Relaxed structures from a DFT study of interstitial O at the coincidence interface of Si-terminated NiSi2(111) with Ti-terminated TiN(111)

They can include metastable forms and reference structures, such as a clean host or a free molecule. Learned potentials proposed many of the starting structures, and made any amorphous part.

A periodic cell (N36Ni35OSi70Ti48), relaxed in r2SCAN with the first 45 atoms held:
190
Lattice="9.52 3.2978 0 -7.616 6.5957 0 0 0 25.4853" pbc="T T T"
N 3.16 1.16 19.832
N 0.298 1.735 19.925
N 5.089 3.35 19.925
N -3.524 4.99 19.925
N -2.553 2.259 19.969
N 7.909 2.808 19.999
N 2.236 3.923 19.963
N -0.642 4.45 19.999
N -6.387 5.575 19.963
N 4.115 6.116 19.999
N 1.256 6.656 20.042
N -1.602 7.174 19.963
Ti 4.713 1.685 20.968
Ti 1.928 2.243 20.968
Ti -4.779 6.147 20.968
Ti -0.06 0.109 21.111
Ti 3.859 4.474 21.111
Ti -1.936 5.493 21.111
Ti -0.968 2.774 21.222
Ti -3.791 3.374 21.222
Ti 6.621 3.927 21.222
Ti 0.981 4.978 21.207
Ti 2.846 7.258 21.207
Ti -0.061 7.733 21.207
Si 1.123 2.339 23.24
Si 5.199 2.334 23.24
Si -4.46 5.403 23.24
Si 2.999 5.609 23.225
Si -0.523 5.67 23.225
Si 1.291 8.69 23.225
Si -2.553 2.259 23.274
Ni 3.16 1.16 23.7
Ni -0.689 1.115 23.899
Ni -2.493 4.446 23.899
Ni 5.044 4.515 23.899
Ni 1.221 4.475 24.158
Ni 3.162 7.718 24.158
Ni -0.617 7.777 24.158
Si -0.659 3.339 24.746
Si 3.171 3.349 24.654
Si 6.956 3.378 24.746
Si -6.358 6.672 24.654
Si -2.567 6.651 24.654
Si 5.086 6.657 24.746
Si 1.256 6.656 24.872
Si 3.181 1.166 0.642
Si -0.629 1.161 0.752
Si -2.521 4.466 0.75
Si 5.084 4.474 0.751
Si 1.283 4.472 0.902
Si -0.618 7.764 0.903
Si 3.181 7.763 0.901
Ni 3.225 3.34 1.544
Ni -2.566 6.648 1.542
Ni -0.643 3.343 1.59
Ni 6.986 3.404 1.595
Ni -6.327 6.708 1.55
Ni 5.126 6.658 1.59
Ni 1.287 6.668 1.696
Si 5.104 2.249 2.345
Si 1.301 2.285 2.342
Si -4.441 5.57 2.346
Si -0.64 5.559 2.347
Si -2.518 2.273 2.4
Si 3.214 5.55 2.35
Si 1.291 8.892 2.357
Si -0.601 3.371 3.913
Si 3.243 3.356 3.885
Si 7.017 3.394 3.92
Si -6.304 6.703 3.892
Si -2.526 6.658 3.882
Si 5.131 6.67 3.916
Si 1.313 6.677 3.963
Ni 5.146 2.244 4.676
Ni -2.492 2.288 4.739
Ni 1.33 2.312 4.67
Ni -4.43 5.568 4.678
Ni -0.605 5.579 4.657
Ni 3.23 5.56 4.661
Ni 1.312 8.893 4.674
Si -0.556 1.191 5.444
Si 5.118 4.449 5.439
Si 3.221 1.178 5.466
Si -2.498 4.509 5.459
Si 1.314 4.498 5.466
Si -0.57 7.764 5.486
Si 3.204 7.763 5.463
Si 5.141 2.246 7.028
Si -2.467 2.298 7.039
Si 1.37 2.301 7.024
Si -4.385 5.603 7.027
Si -0.57 5.61 7.001
Si 3.227 5.561 7.003
Si 1.352 8.878 7.013
Ni -0.524 1.175 7.729
Ni 5.109 4.455 7.723
Ni 3.243 1.186 7.753
Ni -2.439 4.546 7.759
Ni 1.331 4.524 7.778
Ni -0.533 7.759 7.82
Ni 3.212 7.761 7.774
Si 5.176 6.692 8.419
Si -0.544 3.382 8.516
Si 7.035 3.388 8.456
Si 3.211 3.326 8.69
Si -6.196 6.686 8.677
Si 1.348 6.673 8.685
Si -2.518 6.767 8.735
Si -0.56 1.133 9.987
Si 5.158 4.521 10.029
Si 1.342 4.495 10.13
Si -2.372 4.595 10.088
Si 3.284 7.756 10.104
Si -0.531 7.781 10.179
Ni 5.311 6.711 10.625
Ni 7.063 3.436 10.692
Ni -0.562 3.356 10.776
Ni 3.277 3.615 10.969
Ni -6.285 6.507 11.016
Ni 1.394 6.68 11.066
Ni -2.362 6.777 11.13
Si -2.469 2.27 11.637
Si 3.539 5.839 11.642
Si 3.15 1.25 11.711
Si 5.255 2.595 11.68
Si -4.162 5.365 11.671
Si -0.524 5.51 11.676
Si 1.222 8.918 11.672
Si 0.623 1.838 11.915
O 2.177 3.896 12.772
Ti 6.661 3.864 13.698
Ti 5.63 6.65 13.657
Ti -0.012 7.7 13.72
Ti -0.968 2.829 13.757
Ti 3.77 4.403 13.784
Ti 0.944 5.029 13.765
Ti -1.948 5.564 13.812
Ti 2.773 7.225 13.761
Ti 0.002 0.072 13.867
Ti 4.737 1.656 13.885
Ti 1.935 2.283 13.917
Ti -4.827 6.139 13.89
N -1.292 1.17 14.937
N -2.274 3.903 14.909
N -5.123 4.438 14.937
N 5.401 5.004 14.908
N 1.545 0.624 15.047
N 6.352 2.247 14.954
N 3.519 2.803 15.035
N 0.606 3.379 14.987
N 2.531 5.575 14.965
N -0.356 6.103 14.986
N -3.219 6.621 15.011
N 1.529 8.291 14.98
Ti -2.558 2.264 16.137
Ti 3.151 1.147 16.228
Ti 0.284 1.707 16.22
Ti 7.901 2.805 16.177
Ti 5.086 3.375 16.184
Ti 2.206 3.928 16.214
Ti -0.662 4.455 16.186
Ti -3.517 4.978 16.179
Ti -6.382 5.546 16.203
Ti 4.12 6.111 16.166
Ti 1.233 6.659 16.212
Ti -1.604 7.197 16.192
N -0.046 0.049 17.467
N 4.761 1.718 17.453
N 1.873 2.275 17.461
N -0.984 2.812 17.464
N -3.823 3.347 17.457
N 6.653 3.918 17.459
N 3.803 4.482 17.457
N 0.932 5.016 17.473
N -1.914 5.538 17.459
N -4.784 6.079 17.455
N 2.829 7.194 17.466
N -0.016 7.748 17.472
Ti 1.553 0.604 18.692
Ti -1.291 1.16 18.744
Ti 6.36 2.258 18.735
Ti 3.481 2.826 18.686
Ti 0.603 3.385 18.74
Ti -2.236 3.904 18.741
Ti -5.109 4.43 18.733
Ti 5.376 5.01 18.74
Ti -3.176 6.642 18.687
Ti 2.519 5.566 18.771
Ti -0.323 6.106 18.772
Ti 1.566 8.296 18.768

A periodic cell (N36Ni35OSi70Ti48), relaxed in r2SCAN with the first 45 atoms held:
190
Lattice="9.52 3.2978 0 -7.616 6.5957 0 0 0 25.4853" pbc="T T T"
N 3.16 1.16 19.832
N 0.298 1.735 19.925
N 5.089 3.35 19.925
N -3.524 4.99 19.925
N -2.553 2.259 19.969
N 7.909 2.808 19.999
N 2.236 3.923 19.963
N -0.642 4.45 19.999
N -6.387 5.575 19.963
N 4.115 6.116 19.999
N 1.256 6.656 20.042
N -1.602 7.174 19.963
Ti 4.713 1.685 20.968
Ti 1.928 2.243 20.968
Ti -4.779 6.147 20.968
Ti -0.06 0.109 21.111
Ti 3.859 4.474 21.111
Ti -1.936 5.493 21.111
Ti -0.968 2.774 21.222
Ti -3.791 3.374 21.222
Ti 6.621 3.927 21.222
Ti 0.981 4.978 21.207
Ti 2.846 7.258 21.207
Ti -0.061 7.733 21.207
Si 1.123 2.339 23.24
Si 5.199 2.334 23.24
Si -4.46 5.403 23.24
Si 2.999 5.609 23.225
Si -0.523 5.67 23.225
Si 1.291 8.69 23.225
Si -2.553 2.259 23.274
Ni 3.16 1.16 23.7
Ni -0.689 1.115 23.899
Ni -2.493 4.446 23.899
Ni 5.044 4.515 23.899
Ni 1.221 4.475 24.158
Ni 3.162 7.718 24.158
Ni -0.617 7.777 24.158
Si -0.659 3.339 24.746
Si 3.171 3.349 24.654
Si 6.956 3.378 24.746
Si -6.358 6.672 24.654
Si -2.567 6.651 24.654
Si 5.086 6.657 24.746
Si 1.256 6.656 24.872
Si 3.143 1.157 0.643
Si -0.668 1.149 0.752
Si -2.56 4.455 0.75
Si 5.045 4.461 0.75
Si 1.236 4.46 0.903
Si -0.664 7.749 0.902
Si 3.134 7.748 0.904
Ni 3.177 3.329 1.545
Ni -2.615 6.635 1.546
Ni -6.375 6.694 1.549
Ni -0.693 3.329 1.591
Ni 6.941 3.387 1.596
Ni 5.078 6.644 1.588
Ni 1.23 6.651 1.701
Si 5.05 2.235 2.345
Si 1.248 2.269 2.339
Si -4.499 5.552 2.345
Si -2.575 2.255 2.4
Si -0.699 5.54 2.357
Si 3.159 5.537 2.351
Si 1.238 8.874 2.361
Si -0.694 3.338 3.916
Si 3.155 3.334 3.885
Si 6.933 3.361 3.922
Si -2.621 6.633 3.888
Si 5.04 6.642 3.912
Si -6.397 6.675 3.889
Si 1.209 6.643 3.97
Ni 5.052 2.221 4.678
Ni -2.592 2.253 4.74
Ni 1.237 2.285 4.667
Ni -4.535 5.537 4.673
Ni -0.721 5.537 4.675
Ni 3.131 5.538 4.664
Ni 1.223 8.855 4.683
Si -0.657 1.157 5.438
Si 5.011 4.423 5.441
Si 3.12 1.143 5.451
Si -2.627 4.466 5.468
Si 1.208 4.47 5.46
Si -0.674 7.73 5.482
Si 3.104 7.731 5.487
Si 5.006 2.208 7.026
Si 1.235 2.26 7.013
Si 3.088 5.534 7.003
Si 6.909 5.547 7.039
Si -4.544 5.554 7.026
Si -0.735 5.557 7.019
Si 1.226 8.836 7.024
Ni -0.647 1.134 7.724
Ni 3.105 1.133 7.732
Ni 4.958 4.42 7.73
Ni -2.636 4.481 7.776
Ni 1.188 4.489 7.774
Ni -0.679 7.714 7.813
Ni 3.079 7.718 7.822
Si 6.917 3.36 8.412
Si -0.711 3.338 8.457
Si 5.002 6.635 8.512
Si 3.044 3.27 8.622
Si 1.2 6.641 8.67
Si -6.333 6.652 8.698
Si -2.667 6.693 8.699
Si -0.671 1.113 10.04
Si 4.931 4.44 10.017
Si -2.648 4.475 10.095
Si 1.131 4.462 10.124
Si -0.674 7.709 10.173
Si 3.074 7.715 10.184
Ni 6.919 3.389 10.621
Ni -0.793 3.331 10.684
Ni 4.995 6.551 10.77
Ni 2.912 3.331 10.915
Ni -6.464 6.536 11.056
Ni 1.176 6.642 11.069
Ni -2.541 6.669 11.074
Si 4.999 2.37 11.268
Si -2.582 2.244 11.63
Si 3.082 5.524 11.646
Si 0.827 2.203 11.694
Si -4.372 5.255 11.701
Si -0.697 5.416 11.682
Si 1.039 8.908 11.687
Si 3.024 1.107 11.783
O 5.077 3.227 12.745
Ti -0.932 2.862 13.689
Ti -3.857 3.386 13.735
Ti 6.726 3.896 13.697
Ti 0.979 5.048 13.734
Ti 2.814 7.207 13.709
Ti 0.014 0.083 13.826
Ti 3.807 4.427 13.815
Ti -1.947 5.581 13.841
Ti 0.028 7.703 13.772
Ti 4.734 1.649 13.897
Ti 1.922 2.269 13.899
Ti -4.812 6.127 13.923
N -1.257 1.189 14.926
N 6.371 2.246 14.948
N -2.244 3.903 14.915
N 5.41 5.003 14.903
N 1.557 0.642 15.034
N 3.511 2.806 15.024
N 0.623 3.395 14.961
N -5.117 4.442 14.976
N 2.531 5.583 14.972
N -0.319 6.083 14.973
N -3.207 6.626 15.037
N 1.566 8.304 14.964
Ti -2.542 2.261 16.145
Ti 3.162 1.156 16.229
Ti 0.283 1.727 16.188
Ti 7.918 2.81 16.178
Ti 5.095 3.372 16.184
Ti 2.21 3.925 16.202
Ti -0.644 4.45 16.172
Ti -3.499 4.99 16.199
Ti -6.377 5.552 16.203
Ti 4.118 6.114 16.174
Ti 1.259 6.66 16.194
Ti -1.59 7.191 16.208
N -0.036 0.059 17.462
N 4.772 1.716 17.454
N 1.88 2.281 17.455
N -0.975 2.814 17.464
N -3.816 3.344 17.461
N 6.662 3.919 17.459
N 3.807 4.48 17.456
N 0.943 5.017 17.467
N -1.898 5.537 17.465
N -4.781 6.084 17.46
N 2.835 7.202 17.47
N -0.003 7.752 17.47
Ti 1.556 0.609 18.688
Ti -1.285 1.159 18.742
Ti 6.366 2.261 18.736
Ti 3.485 2.828 18.688
Ti 0.608 3.385 18.736
Ti -2.233 3.906 18.742
Ti -5.105 4.43 18.735
Ti 5.383 5.01 18.743
Ti -3.173 6.644 18.692
Ti 2.522 5.566 18.769
Ti -0.32 6.108 18.767
Ti 1.568 8.296 18.77

A periodic cell (N36Ni35OSi70Ti48), relaxed in r2SCAN with the first 45 atoms held:
190
Lattice="9.52 3.2978 0 -7.616 6.5957 0 0 0 25.4853" pbc="T T T"
N 3.16 1.16 19.832
N 0.298 1.735 19.925
N 5.089 3.35 19.925
N -3.524 4.99 19.925
N -2.553 2.259 19.969
N 7.909 2.808 19.999
N 2.236 3.923 19.963
N -0.642 4.45 19.999
N -6.387 5.575 19.963
N 4.115 6.116 19.999
N 1.256 6.656 20.042
N -1.602 7.174 19.963
Ti 4.713 1.685 20.968
Ti 1.928 2.243 20.968
Ti -4.779 6.147 20.968
Ti -0.06 0.109 21.111
Ti 3.859 4.474 21.111
Ti -1.936 5.493 21.111
Ti -0.968 2.774 21.222
Ti -3.791 3.374 21.222
Ti 6.621 3.927 21.222
Ti 0.981 4.978 21.207
Ti 2.846 7.258 21.207
Ti -0.061 7.733 21.207
Si 1.123 2.339 23.24
Si 5.199 2.334 23.24
Si -4.46 5.403 23.24
Si 2.999 5.609 23.225
Si -0.523 5.67 23.225
Si 1.291 8.69 23.225
Si -2.553 2.259 23.274
Ni 3.16 1.16 23.7
Ni -0.689 1.115 23.899
Ni -2.493 4.446 23.899
Ni 5.044 4.515 23.899
Ni 1.221 4.475 24.158
Ni 3.162 7.718 24.158
Ni -0.617 7.777 24.158
Si -0.659 3.339 24.746
Si 3.171 3.349 24.654
Si 6.956 3.378 24.746
Si -6.358 6.672 24.654
Si -2.567 6.651 24.654
Si 5.086 6.657 24.746
Si 1.256 6.656 24.872
Si 3.157 1.166 0.643
Si -2.547 4.464 0.75
Si 5.058 4.472 0.75
Si -0.655 1.161 0.751
Si 1.252 4.473 0.903
Si -0.647 7.763 0.901
Si 3.15 7.761 0.902
Ni 3.193 3.34 1.541
Ni -2.595 6.646 1.544
Ni -6.359 6.707 1.548
Ni -0.677 3.342 1.591
Ni 6.956 3.404 1.594
Ni 5.094 6.657 1.591
Ni 1.249 6.668 1.698
Si 5.069 2.25 2.34
Si 1.266 2.284 2.34
Si -4.478 5.569 2.343
Si 3.175 5.551 2.346
Si -2.556 2.271 2.404
Si -0.676 5.555 2.355
Si 1.255 8.892 2.359
Si -0.66 3.362 3.915
Si 3.185 3.36 3.879
Si 6.962 3.391 3.919
Si -6.363 6.703 3.888
Si -2.581 6.654 3.885
Si 5.071 6.669 3.915
Si 1.245 6.676 3.966
Ni 5.085 2.245 4.667
Ni -2.558 2.282 4.745
Ni 1.273 2.311 4.667
Ni -4.495 5.569 4.671
Ni -0.67 5.563 4.673
Ni 3.16 5.565 4.657
Ni 1.253 8.891 4.68
Si -0.617 1.191 5.447
Si 5.04 4.449 5.434
Si 3.159 1.178 5.458
Si -2.578 4.502 5.463
Si 1.251 4.492 5.471
Si -0.638 7.759 5.473
Si 3.141 7.764 5.468
Si -2.561 2.292 7.043
Si 1.286 2.298 7.016
Si 5.052 2.251 7.011
Si -4.485 5.605 7.021
Si -0.666 5.592 7.015
Si 3.129 5.571 6.996
Si 1.272 8.882 7.021
Ni -0.599 1.178 7.742
Ni 3.159 1.189 7.745
Ni 4.988 4.461 7.72
Ni -2.569 4.541 7.765
Ni 1.253 4.509 7.796
Ni -0.629 7.75 7.798
Ni 3.131 7.767 7.786
Si 6.942 3.402 8.381
Si -0.659 3.389 8.476
Si 5.065 6.679 8.463
Si 1.257 6.672 8.648
Si 3.109 3.299 8.704
Si -6.278 6.702 8.683
Si -2.626 6.754 8.719
Si 4.964 4.471 10.034
Si -0.618 1.191 10.056
Si -2.545 4.551 10.08
Si 3.212 7.748 10.12
Si -0.664 7.775 10.139
Si 1.249 4.492 10.154
Ni 6.931 3.48 10.571
Ni -0.704 3.405 10.712
Ni 5.112 6.624 10.701
Ni -6.35 6.585 11.044
Ni 1.292 6.67 11.026
Ni 3.063 3.434 11.081
Ni -2.465 6.733 11.099
Si 1.218 8.872 11.351
Si -2.551 2.294 11.63
Si 5.17 2.599 11.649
Si 0.922 2.257 11.691
Si -4.268 5.306 11.685
Si -0.617 5.509 11.675
Si 3.256 5.643 11.686
Si 3.155 1.182 11.767
O 0.402 9.308 12.761
Ti -0.932 2.865 13.708
Ti -3.878 3.36 13.702
Ti 6.657 3.889 13.698
Ti 0.975 5.035 13.735
Ti 0.034 0.103 13.826
Ti 3.804 4.421 13.829
Ti -1.945 5.568 13.826
Ti 2.819 7.184 13.777
Ti -0.018 7.648 13.76
Ti 4.743 1.664 13.889
Ti 1.938 2.276 13.901
Ti -4.811 6.147 13.893
N -1.282 1.187 14.916
N -2.257 3.896 14.909
N 5.385 5.006 14.928
N 1.565 0.642 15.039
N 6.361 2.244 14.964
N 3.517 2.807 15.028
N 0.624 3.385 14.965
N -5.114 4.447 14.963
N 2.536 5.564 14.98
N -0.325 6.059 14.994
N -3.202 6.625 15.024
N 1.557 8.3 14.957
Ti -2.557 2.26 16.144
Ti 3.161 1.158 16.22
Ti 0.289 1.722 16.196
Ti 7.918 2.802 16.169
Ti 5.082 3.374 16.198
Ti 2.213 3.923 16.204
Ti -0.648 4.445 16.17
Ti -3.507 4.979 16.188
Ti -6.369 5.553 16.211
Ti 4.122 6.109 16.172
Ti 1.257 6.649 16.213
Ti -1.592 7.185 16.209
N -0.038 0.056 17.46
N 4.772 1.714 17.454
N 1.878 2.276 17.457
N -0.98 2.806 17.463
N -3.817 3.347 17.462
N 6.66 3.916 17.459
N 3.803 4.48 17.463
N 0.94 5.012 17.472
N -1.904 5.532 17.462
N -4.778 6.084 17.456
N 2.832 7.203 17.471
N -0.007 7.747 17.47
Ti 1.554 0.606 18.689
Ti -1.286 1.157 18.741
Ti 6.364 2.259 18.736
Ti 3.484 2.824 18.689
Ti 0.605 3.383 18.736
Ti -2.231 3.905 18.742
Ti -5.106 4.431 18.735
Ti 5.381 5.011 18.744
Ti -3.174 6.643 18.687
Ti 2.521 5.566 18.77
Ti -0.32 6.105 18.771
Ti 1.566 8.297 18.773

A periodic cell (N36Ni35OSi70Ti48), relaxed in r2SCAN with the first 45 atoms held:
190
Lattice="9.52 3.2978 0 -7.616 6.5957 0 0 0 25.4853" pbc="T T T"
N 3.16 1.16 19.832
N 0.298 1.735 19.925
N 5.089 3.35 19.925
N -3.524 4.99 19.925
N -2.553 2.259 19.969
N 7.909 2.808 19.999
N 2.236 3.923 19.963
N -0.642 4.45 19.999
N -6.387 5.575 19.963
N 4.115 6.116 19.999
N 1.256 6.656 20.042
N -1.602 7.174 19.963
Ti 4.713 1.685 20.968
Ti 1.928 2.243 20.968
Ti -4.779 6.147 20.968
Ti -0.06 0.109 21.111
Ti 3.859 4.474 21.111
Ti -1.936 5.493 21.111
Ti -0.968 2.774 21.222
Ti -3.791 3.374 21.222
Ti 6.621 3.927 21.222
Ti 0.981 4.978 21.207
Ti 2.846 7.258 21.207
Ti -0.061 7.733 21.207
Si 1.123 2.339 23.24
Si 5.199 2.334 23.24
Si -4.46 5.403 23.24
Si 2.999 5.609 23.225
Si -0.523 5.67 23.225
Si 1.291 8.69 23.225
Si -2.553 2.259 23.274
Ni 3.16 1.16 23.7
Ni -0.689 1.115 23.899
Ni -2.493 4.446 23.899
Ni 5.044 4.515 23.899
Ni 1.221 4.475 24.158
Ni 3.162 7.718 24.158
Ni -0.617 7.777 24.158
Si -0.659 3.339 24.746
Si 3.171 3.349 24.654
Si 6.956 3.378 24.746
Si -6.358 6.672 24.654
Si -2.567 6.651 24.654
Si 5.086 6.657 24.746
Si 1.256 6.656 24.872
Si 3.168 1.191 0.643
Si -0.645 1.185 0.749
Si -2.534 4.489 0.748
Si 5.07 4.494 0.751
Si 1.269 4.501 0.902
Si -0.632 7.789 0.901
Si 3.166 7.789 0.899
Ni -6.347 6.739 1.544
Ni -2.582 6.675 1.541
Ni -0.657 3.373 1.585
Ni 3.207 3.371 1.553
Ni 6.971 3.429 1.595
Ni 5.111 6.682 1.586
Ni 1.271 6.7 1.697
Si 1.28 2.318 2.344
Si 5.085 2.28 2.341
Si -4.465 5.601 2.33
Si -0.658 5.59 2.346
Si -2.532 2.305 2.393
Si 3.196 5.588 2.356
Si 1.274 8.924 2.36
Si -0.625 3.426 3.907
Si 3.211 3.418 3.892
Si 6.991 3.445 3.919
Si -2.557 6.711 3.877
Si 5.106 6.722 3.907
Si -6.34 6.761 3.884
Si 1.283 6.737 3.965
Ni -4.473 5.625 4.649
Ni -2.509 2.344 4.727
Ni 5.113 2.299 4.672
Ni 1.296 2.372 4.677
Ni -0.64 5.634 4.658
Ni 3.201 5.633 4.675
Ni 1.284 8.951 4.681
Si 3.184 1.232 5.445
Si 5.095 4.514 5.412
Si -2.549 4.57 5.432
Si -0.586 1.249 5.463
Si 1.282 4.566 5.459
Si -0.603 7.827 5.476
Si 3.174 7.84 5.487
Si 5.1 2.335 7.016
Si -2.499 2.38 7.025
Si 1.323 2.385 7.024
Si -4.454 5.691 7.002
Si -0.625 5.695 6.996
Si 3.2 5.669 7.012
Si 1.312 8.97 7.026
Ni 3.195 1.268 7.726
Ni -2.532 4.642 7.719
Ni 5.097 4.553 7.681
Ni -0.558 1.257 7.772
Ni 1.3 4.626 7.777
Ni -0.588 7.848 7.808
Ni 3.175 7.879 7.827
Si -0.623 3.489 8.4
Si 7.003 3.479 8.46
Si 5.118 6.768 8.451
Si 3.213 3.427 8.57
Si -6.226 6.801 8.744
Si 1.308 6.807 8.663
Si -2.577 6.855 8.701
Si 5.131 4.577 9.992
Si -2.515 4.671 10.035
Si -0.568 1.265 10.111
Si 1.33 4.684 10.101
Si -0.579 7.874 10.17
Si 3.23 7.908 10.201
Ni -0.688 3.522 10.592
Ni 7.046 3.513 10.691
Ni 5.179 6.728 10.678
Ni 3.234 3.571 10.843
Ni -2.43 6.837 11.074
Ni 1.354 6.812 11.059
Si 1.27 2.479 11.216
Ni -6.309 6.755 11.187
Si -2.491 2.359 11.629
Si -0.565 5.654 11.621
Si 5.239 2.724 11.704
Si -4.212 5.392 11.678
Si 3.353 5.708 11.673
Si 1.193 9.025 11.704
Si 3.271 1.3 11.779
O 0.739 3.195 12.666
Ti 6.691 3.868 13.683
Ti 5.635 6.658 13.678
Ti 0 7.681 13.721
Ti -0.964 2.835 13.77
Ti 3.805 4.404 13.809
Ti 0.939 4.969 13.761
Ti -1.94 5.556 13.781
Ti 2.777 7.175 13.76
Ti -0.006 0.031 13.905
Ti 4.755 1.658 13.888
Ti 1.905 2.229 13.907
Ti -4.814 6.147 13.896
N -1.286 1.166 14.94
N 6.367 2.242 14.946
N -2.265 3.893 14.912
N -5.125 4.437 14.939
N 5.391 4.99 14.885
N 3.493 2.783 15.012
N 2.527 5.548 14.957
N -0.334 6.074 14.964
N -3.201 6.614 15.007
N 1.544 8.284 14.983
N 1.552 0.617 15.057
N 0.616 3.363 15.079
Ti -2.562 2.244 16.143
Ti 3.158 1.149 16.226
Ti 0.28 1.698 16.23
Ti 7.895 2.795 16.183
Ti 5.083 3.361 16.175
Ti 2.231 3.922 16.218
Ti -0.67 4.458 16.198
Ti -3.51 4.974 16.174
Ti -6.372 5.528 16.21
Ti 4.115 6.103 16.161
Ti 1.255 6.643 16.198
Ti -1.597 7.19 16.187
N 4.769 1.71 17.448
N -0.043 0.043 17.47
N 1.879 2.268 17.462
N -0.989 2.805 17.468
N -3.823 3.344 17.455
N 6.652 3.912 17.461
N 3.807 4.475 17.459
N 0.937 5.01 17.471
N -1.91 5.536 17.46
N -4.78 6.078 17.456
N 2.831 7.189 17.471
N -0.012 7.737 17.468
Ti 1.556 0.6 18.697
Ti 6.361 2.257 18.734
Ti 3.483 2.822 18.69
Ti 0.604 3.381 18.74
Ti -2.237 3.902 18.746
Ti -5.108 4.428 18.735
Ti 5.375 5.007 18.736
Ti -3.172 6.638 18.686
Ti -1.292 1.155 18.751
Ti 2.52 5.564 18.772
Ti -0.321 6.105 18.772
Ti 1.566 8.294 18.771
